Relaxed surfaces of Zn3MoN4 (Pmn21)

Miller indices refer to the conventional cell with roughly a = 6.5 Å, b = 5.6 Å, c = 5.3 Å. A slab's termination, or an adsorbate's site, needn't be the most stable one. Unless it was free, the lattice is the bulk crystal's, which may come from another functional.

A (010) slab (4 Mo, 16 N and 12 Zn atoms), relaxed in r2SCAN+rVV10:
32
Lattice="5.2821 0 0 0 6.4805 0 0 0 23.911" pbc="T T F"
N 4.651 1.712 7.34
N 4.651 4.769 7.34
Zn 2.77 1.628 7.603
Zn 2.77 4.852 7.603
Zn 0.003 0 8.083
Mo 5.273 3.24 8.13
N 1.872 3.24 8.165
N 1.99 0 8.337
N 4.657 3.24 9.938
Mo 2.602 0 10.145
N 4.434 0 10.105
Zn 2.654 3.24 10.142
N 2 1.54 11.006
Zn 5.251 1.642 10.97
Zn 5.251 4.838 10.97
N 2 4.94 11.006
Zn 2.61 1.598 12.941
N 4.641 1.7 12.905
N 4.641 4.781 12.905
Zn 2.61 4.883 12.941
Zn 0.013 0 13.769
N 1.793 3.24 13.806
Mo 5.243 3.24 13.766
N 2.016 0 13.973
N 4.631 3.24 15.574
N 4.513 0 15.746
Mo 2.632 0 15.781
Zn 2.644 3.24 15.828
Zn 0.129 1.612 16.308
Zn 0.129 4.868 16.308
N 2.01 1.529 16.571
N 2.01 4.952 16.571

A (110) slab (6 Mo, 24 N and 18 Zn atoms), relaxed in r2SCAN+rVV10:
48
Lattice="5.2821 0 0 0 8.5683 0 0 0 26.5966" pbc="T T F"
N 1.995 8.052 7.363
Zn 0.113 7.826 7.569
N 4.642 6.05 7.764
Zn 2.75 6.346 7.87
N 1.99 2.343 8.425
Mo 2.622 0.655 8.642
N 4.511 0.631 8.651
Zn 0.093 2.353 8.667
N 1.842 5.475 9.374
Mo 5.266 5.456 9.385
Zn 2.627 3.657 9.765
N 4.622 3.733 9.784
N 2.027 0.028 10.347
Zn 0.007 8.526 10.487
N 4.662 6.625 10.723
Zn 2.633 6.751 10.838
N 2.006 3.144 11.643
Zn 5.261 3.058 11.595
Zn 2.622 1.221 11.834
N 4.647 1.168 11.953
N 2.017 6.032 12.619
Zn 5.275 6.112 12.577
Mo 2.621 4.295 12.968
N 4.472 4.298 12.994
N 1.831 0.585 13.603
Mo 5.262 0.589 13.629
Zn 2.634 7.339 14.02
N 4.658 7.419 13.978
N 2.006 3.715 14.644
Zn 5.263 3.662 14.762
N 4.647 1.739 14.954
Zn 2.62 1.825 15.002
Zn 5.274 6.701 15.758
N 2.021 6.826 15.874
Zn 2.648 4.925 16.11
N 4.668 4.855 16.25
N 1.981 1.15 16.813
Zn 5.268 1.226 16.832
Mo 2.625 7.995 17.211
N 4.483 7.976 17.222
Zn 2.734 2.53 17.93
N 1.87 4.252 17.945
Mo 5.263 4.228 17.955
N 4.631 2.54 18.171
Zn 0.109 7.106 18.726
N 2.001 7.401 18.832
Zn 2.754 5.625 19.028
N 4.636 5.399 19.234

A (120) slab (8 Mo, 32 N and 24 Zn atoms), relaxed in r2SCAN+rVV10:
64
Lattice="5.2821 0 0 0 14.1212 0 0 0 25.724" pbc="T T F"
N 4.619 3.614 7.347
Zn 2.74 3.888 7.535
N 1.975 5.662 7.598
Zn 0.094 5.356 7.715
N 4.638 0.814 8.596
Mo 5.259 2.528 8.693
N 1.856 2.577 8.693
Zn 2.753 0.881 8.862
Mo 2.613 6.392 9.163
N 4.502 6.367 9.156
N 1.984 8.067 9.465
Zn 0.083 8.011 9.679
N 4.661 11.837 9.98
Zn 0.005 13.711 9.996
Zn 2.768 12.007 10.174
N 1.994 13.793 10.195
N 4.663 3.271 10.349
Zn 2.646 3.387 10.518
N 2.021 5.278 10.607
Zn 0 5.147 10.678
Zn 2.632 8.911 11.138
N 4.625 9.01 11.156
N 1.852 10.765 11.336
Mo 5.27 10.779 11.329
N 4.441 0.37 11.833
Mo 2.606 0.394 11.856
N 2.01 2.153 12.012
Zn 5.254 2.229 11.951
Zn 2.603 5.967 12.387
N 4.644 5.875 12.463
Zn 5.272 7.805 12.637
N 2.011 7.859 12.764
N 4.652 11.461 12.96
Zn 2.631 11.515 13.087
N 2.003 13.445 13.261
Zn 5.244 13.353 13.337
N 4.651 3.046 13.712
Zn 2.613 2.97 13.773
N 1.8 4.829 13.891
Mo 5.247 4.805 13.868
Mo 2.629 8.541 14.395
N 4.493 8.555 14.388
N 1.984 10.31 14.568
Zn 5.273 10.409 14.586
Zn 2.641 0.052 15.046
N 4.662 14.043 15.117
Zn 0.005 1.812 15.206
N 2.022 1.928 15.375
N 4.635 5.527 15.529
Zn 0.127 7.314 15.55
Zn 2.646 5.609 15.728
N 2.02 7.484 15.744
Zn 2.724 11.31 16.045
N 4.625 11.254 16.259
Mo 5.254 12.928 16.561
N 1.861 12.953 16.568
Zn 0.112 4.318 16.862
N 4.498 2.622 17.031
Mo 2.618 2.671 17.032
N 1.997 4.385 17.128
Zn 2.735 13.965 18.009
N 4.616 13.658 18.126
Zn 0.099 1.311 18.189
N 1.978 1.585 18.377
